Relaxed surfaces of PtK3O4 (P4/mmm)

Miller indices refer to the conventional cell with roughly a = 6.3 Å, c = 3.6 Å. A slab's termination, or an adsorbate's site, needn't be the most stable one. Unless it was free, the lattice is the bulk crystal's, which may come from another functional.

A (101) slab (24 K, 32 O and 8 Pt atoms), relaxed in r2SCAN:
64
Lattice="7.2186 0 0 0 12.4976 0 0 0 28.0739" pbc="T T F"
K 5.701 3.117 7.943
K 5.705 9.366 7.967
O 4.158 1.329 8.938
O 4.158 4.906 8.938
O 4.167 7.571 8.949
O 4.167 11.161 8.948
Pt 5.442 0 9.294
Pt 5.442 6.234 9.295
K 1.94 6.245 9.497
K 1.94 12.487 9.497
O 6.727 1.348 9.672
O 6.727 4.886 9.672
O 6.732 7.576 9.676
O 6.732 11.156 9.676
K 1.357 3.117 10.262
K 1.312 9.366 10.347
K 4.544 3.117 11.001
K 4.597 9.366 11.058
O 2.421 1.343 11.874
O 2.421 4.892 11.874
O 2.442 7.564 11.853
O 2.442 11.168 11.853
Pt 3.607 0.01 12.498
Pt 3.607 6.225 12.498
K 0.013 6.34 12.473
K 0.013 12.392 12.473
O 4.802 1.338 13.105
O 4.802 4.896 13.105
O 4.779 7.558 13.129
O 4.779 11.174 13.129
K 6.622 3.117 13.601
K 2.584 9.366 14.009
K 2.806 3.117 14.065
K 5.987 9.366 14.473
O 0.611 1.309 14.945
O 0.611 4.925 14.945
O 0.589 7.587 14.969
O 0.589 11.145 14.969
K 5.378 0.091 15.601
K 5.378 6.143 15.601
Pt 1.783 6.258 15.576
Pt 1.783 12.474 15.576
O 2.948 1.316 16.221
O 2.948 4.919 16.22
O 2.97 7.592 16.2
O 2.97 11.14 16.2
K 0.794 3.117 17.016
K 0.847 9.366 17.073
K 4.078 3.117 17.727
K 4.033 9.366 17.812
O 5.877 1.327 18.398
O 5.877 4.907 18.398
O 5.882 7.597 18.402
O 5.882 11.135 18.402
K 3.451 6.238 18.577
K 3.451 12.494 18.577
Pt 7.167 6.249 18.779
Pt 7.167 12.483 18.779
O 1.224 1.322 19.125
O 1.224 4.913 19.125
O 1.233 7.578 19.136
O 1.233 11.154 19.136
K 6.904 3.117 20.107
K 6.908 9.366 20.13

A (101) slab (24 K, 32 O and 8 Pt atoms), relaxed in r2SCAN with the first 28 atoms held:
64
Lattice="7.2186 0 0 0 12.4976 0 0 0 29.4083" pbc="T T F"
O 6.563 1.333 12.243
O 6.563 4.916 12.243
O 6.563 7.581 12.243
O 6.563 11.165 12.243
K 0.895 3.124 13.14
K 4.505 3.124 13.14
K 0.895 9.373 13.14
K 4.505 9.373 13.14
O 2.446 1.333 14.037
O 2.446 4.916 14.037
O 2.446 7.581 14.037
O 2.446 11.165 14.037
Pt 3.6 0 14.704
K 7.209 0 14.704
Pt 3.6 6.249 14.704
K 7.209 6.249 14.704
O 4.753 1.333 15.371
O 4.753 4.916 15.371
O 4.753 7.581 15.371
O 4.753 11.165 15.371
K 2.695 3.124 16.268
K 6.305 3.124 16.268
K 2.695 9.373 16.268
K 6.305 9.373 16.268
O 0.637 1.333 17.165
O 0.637 4.916 17.165
O 0.637 7.581 17.165
O 0.637 11.165 17.165
O 5.909 1.328 8.228
O 5.909 11.17 8.228
K 3.645 0 8.533
Pt 7.173 0 8.639
O 1.218 1.347 9.153
O 1.218 11.15 9.153
K 3.186 3.026 9.319
K 3.186 9.471 9.319
K 6.4 2.935 10.149
K 6.4 9.562 10.149
O 4.26 4.907 10.875
O 4.26 7.591 10.875
O 4.223 1.343 10.97
O 4.223 11.154 10.97
K 1.807 0 11.539
Pt 5.415 6.249 11.533
Pt 5.377 0 11.623
K 1.958 6.249 11.778
K 5.242 0 17.63
Pt 1.823 6.249 17.784
Pt 1.785 0 17.875
K 5.393 6.249 17.869
O 2.978 4.905 18.436
O 2.978 7.592 18.436
O 2.94 1.342 18.533
O 2.94 11.156 18.533
K 0.801 3.313 19.259
K 0.801 9.184 19.259
K 4.015 3.222 20.087
K 4.015 9.275 20.087
O 5.982 4.901 20.254
O 5.982 7.596 20.254
Pt 0.027 6.249 20.768
K 3.555 6.249 20.874
O 1.291 4.921 21.179
O 1.291 7.577 21.179

A (111) slab (12 K, 16 O and 4 Pt atoms), relaxed in r2SCAN:
32
Lattice="7.2186 0 0 -1.8094 6.9882 0 0 0 26.3387" pbc="T T F"
O 1.254 4.617 8.097
K 4.042 2.459 8.387
O 2.895 0.167 8.949
O 5.973 4.143 8.949
Pt -0.066 5.639 8.925
K 0.813 2.248 9.136
K 3.437 5.638 9.136
O -1.383 6.658 9.843
O 2.966 3.292 10.606
K 2.766 0.705 11.708
K 5.42 4.134 11.708
O 0.664 2.692 11.818
Pt 1.809 4.187 11.802
O 2.97 5.671 11.818
K 6.45 0.595 11.894
O 0.619 5.109 12.932
O 4.788 1.881 13.394
O 2.441 1.312 14.52
Pt 3.601 2.801 14.526
O 4.751 4.296 14.52
K 0.015 2.772 14.589
K 2.73 6.279 14.589
K -0.701 6.13 14.813
O 2.433 3.704 15.719
O 6.783 0.337 16.483
K 1.965 1.397 17.197
K 4.549 4.735 17.197
Pt 5.466 1.357 17.399
O -0.579 2.859 17.367
O 2.496 6.832 17.367
K 1.364 4.532 17.949
O 4.151 2.374 18.244
